Relaxed surfaces of Ni3Pd4Mg (P4/mmm)

Miller indices refer to the conventional cell with roughly a = 3.8 Å, c = 14.6 Å. A slab's termination, or an adsorbate's site, needn't be the most stable one. Unless it was free, the lattice is the bulk crystal's, which may come from another functional.

A (001) slab (2 Mg, 6 Ni and 8 Pd atoms, net moment 5.4 μB), relaxed in r2SCAN with the first 8 atoms held:
16
Lattice="3.8334 0 0 0 3.8334 0 0 0 26.9361" pbc="T T F"
Pd 1.917 0 11.247
Pd 0 1.917 11.247
Ni 0 0 13.004
Ni 1.917 1.917 13.009
Ni 1.917 0 14.479
Ni 0 1.917 14.479
Ni 1.917 1.917 15.949
Ni 0 0 15.955
Pd 1.917 0 7.21
Pd 0 1.917 7.21
Mg 0 0 9.161
Pd 1.917 1.917 9.217
Pd 1.917 0 17.715
Pd 0 1.917 17.715
Pd 1.917 1.917 19.703
Mg 0 0 19.775

A (114) slab (10 Mg, 30 Ni and 40 Pd atoms, net moment 30.9 μB), relaxed in r2SCAN:
80
Lattice="5.4213 0 0 0 18.2168 0 0 0 23.5413" pbc="T T F"
Pd 1.367 1.642 7.242
Pd 4.054 1.642 7.242
Mg 0 4.132 7.202
Pd 2.711 4.106 7.215
Pd 1.354 6.591 7.223
Pd 4.067 6.591 7.223
Mg 2.711 9.048 7.312
Pd 0 9.05 7.345
Pd 1.35 11.534 7.547
Pd 4.072 11.534 7.547
Ni 0 17.621 7.516
Ni 2.711 17.621 7.514
Ni 2.711 13.65 7.827
Ni 0 13.662 7.837
Ni 1.359 15.629 7.775
Ni 4.063 15.629 7.775
Pd 1.357 0.18 9.546
Pd 4.064 0.18 9.546
Pd 0 2.594 9.476
Mg 2.711 2.609 9.477
Pd 1.352 5.006 9.471
Pd 4.07 5.006 9.471
Mg 0 7.404 9.461
Pd 2.711 7.44 9.5
Pd 1.354 9.86 9.638
Pd 4.067 9.86 9.638
Ni 0 12.082 9.746
Ni 2.711 12.072 9.736
Ni 0 16.171 9.672
Ni 2.711 16.169 9.69
Ni 1.358 14.123 9.797
Ni 4.063 14.123 9.797
Mg 2.711 5.845 11.735
Pd 0 5.875 11.74
Pd 2.711 1.049 11.801
Mg 0 1.079 11.806
Pd 1.355 3.462 11.771
Pd 4.066 3.462 11.771
Pd 1.359 8.303 11.791
Pd 4.063 8.303 11.791
Ni 0 10.537 11.782
Ni 2.711 10.536 11.775
Ni 1.355 12.57 11.771
Ni 4.066 12.57 11.771
Ni 0 14.604 11.766
Ni 2.711 14.603 11.759
Pd 1.352 16.837 11.75
Pd 4.069 16.837 11.75
Ni 1.353 11.017 13.744
Ni 4.069 11.017 13.744
Ni 0 13.069 13.805
Ni 2.711 13.059 13.795
Ni 0 8.971 13.851
Ni 2.711 8.969 13.869
Pd 1.356 15.28 13.903
Pd 4.065 15.28 13.903
Pd 1.354 6.743 13.995
Pd 4.068 6.743 13.995
Pd 0 17.7 14.042
Pd 1.359 1.918 14.071
Pd 4.062 1.918 14.071
Mg 0 4.314 14.065
Pd 2.711 4.33 14.065
Mg 2.711 17.737 14.08
Ni 0 11.491 15.714
Ni 2.711 11.478 15.704
Ni 1.352 9.511 15.766
Ni 4.069 9.511 15.766
Ni 0 7.52 16.028
Ni 2.711 7.519 16.025
Pd 1.361 13.606 15.994
Pd 4.06 13.606 15.994
Mg 0 16.092 16.229
Pd 2.711 16.09 16.196
Pd 1.357 0.333 16.318
Pd 4.065 0.333 16.318
Pd 0 2.818 16.326
Mg 2.711 2.791 16.339
Pd 1.343 5.281 16.3
Pd 4.078 5.281 16.3

A (113) slab (10 Mg, 30 Ni and 40 Pd atoms, net moment 30.4 μB), relaxed in r2SCAN:
80
Lattice="5.4213 0 0 2.7106 16.7458 0 0 0 26.1679" pbc="T T F"
Ni 6.771 16.119 7.759
Pd 4.072 12.025 7.94
Pd 6.77 12.017 7.927
Mg 2.71 9.46 7.976
Pd 5.423 9.468 7.996
Ni 2.718 14.163 7.988
Ni 5.414 14.179 7.99
Pd 1.359 6.978 8.165
Pd 4.072 6.987 8.169
Mg 5.421 4.522 8.446
Pd 2.73 4.49 8.461
Pd 4.061 1.973 8.701
Pd 1.37 2.084 8.793
Ni 2.85 16.637 9.381
Ni 5.286 16.635 9.381
Ni 4.064 14.654 9.907
Ni 6.783 14.765 9.864
Ni 2.689 12.696 10.058
Ni 5.446 12.703 10.078
Pd 4.07 10.52 10.18
Pd 6.775 10.498 10.182
Mg 5.426 8.044 10.283
Pd 2.713 8.087 10.318
Pd 1.348 5.654 10.584
Pd 4.065 5.669 10.595
Mg 2.707 3.292 10.892
Pd 5.391 3.262 10.879
Pd 4.059 0.864 11.237
Pd 1.352 0.921 11.325
Ni 5.406 15.446 11.726
Ni 2.728 15.454 11.724
Ni 4.064 13.43 11.991
Ni 6.78 13.452 11.976
Ni 2.706 11.421 12.244
Ni 5.43 11.421 12.259
Pd 4.071 9.195 12.471
Pd 6.782 9.184 12.493
Mg 2.698 6.764 12.739
Pd 5.43 6.793 12.742
Pd 1.347 4.418 13.08
Pd 4.057 4.43 13.088
Pd 2.72 2.055 13.425
Mg 5.409 2.084 13.429
Pd 4.071 16.399 13.697
Pd 6.782 16.409 13.675
Ni 2.706 14.172 13.924
Ni 5.43 14.173 13.909
Ni 6.78 12.142 14.192
Ni 4.064 12.163 14.176
Ni 2.728 10.14 14.444
Ni 5.406 10.148 14.442
Pd 4.063 7.927 14.843
Pd 1.349 7.984 14.931
Pd 2.68 5.586 15.288
Mg 5.418 5.556 15.276
Pd 1.355 3.179 15.572
Pd 4.059 3.194 15.584
Pd 5.424 0.761 15.85
Mg 2.715 0.804 15.885
Pd 4.07 15.074 15.988
Pd 6.775 15.096 15.986
Ni 2.689 12.897 16.11
Ni 5.446 12.891 16.09
Ni 6.783 10.828 16.304
Ni 4.064 10.94 16.261
Ni 2.85 8.957 16.787
Ni 5.286 8.959 16.786
Pd 4.081 6.764 17.375
Pd 1.351 6.875 17.467
Mg 2.711 4.325 17.722
Pd 5.441 4.358 17.707
Pd 1.361 1.861 17.999
Pd 4.069 1.87 18.003
Ni 2.718 11.43 18.18
Ni 5.414 11.415 18.178
Pd 4.072 13.569 18.228
Pd 6.77 13.577 18.241
Mg 2.71 16.133 18.192
Pd 5.423 16.126 18.172
Ni 6.771 9.475 18.409

A (100) slab (6 Mg, 18 Ni and 24 Pd atoms, net moment 17.3 μB), relaxed in r2SCAN with the first 16 atoms held:
48
Lattice="3.8334 0 0 0 14.6387 0 0 0 23.9035" pbc="T T F"
Ni 1.917 0 10.993
Ni 0 1.476 10.993
Pd 1.917 3.233 10.993
Mg 0 5.297 10.993
Pd 1.917 7.319 10.993
Mg 0 9.342 10.993
Pd 1.917 11.406 10.993
Ni 0 13.163 10.993
Ni 0 0 12.91
Ni 1.917 1.47 12.91
Pd 0 3.233 12.91
Pd 1.917 5.273 12.91
Pd 0 7.319 12.91
Pd 1.917 9.366 12.91
Pd 0 11.406 12.91
Ni 1.917 13.169 12.91
Pd 1.917 3.087 7.077
Mg 0 5.276 7.109
Pd 1.917 7.319 7.123
Mg 0 9.363 7.109
Pd 1.917 11.552 7.077
Ni 1.917 0 7.295
Ni 0 1.381 7.338
Ni 0 13.258 7.338
Pd 0 3.253 9.026
Pd 1.917 5.248 8.989
Pd 0 7.319 9.037
Pd 1.917 9.39 8.989
Pd 0 11.386 9.026
Ni 1.917 1.503 9.111
Ni 1.917 13.135 9.111
Ni 0 0 9.205
Ni 1.917 0 14.731
Ni 0 1.529 14.789
Ni 0 13.11 14.789
Pd 1.917 3.272 14.851
Mg 0 5.315 14.904
Pd 1.917 7.319 14.864
Mg 0 9.324 14.904
Pd 1.917 11.367 14.851
Ni 0 0 16.549
Ni 1.917 1.449 16.572
Ni 1.917 13.189 16.572
Pd 0 3.16 16.805
Pd 1.917 5.263 16.784
Pd 0 7.319 16.794
Pd 1.917 9.376 16.784
Pd 0 11.479 16.805
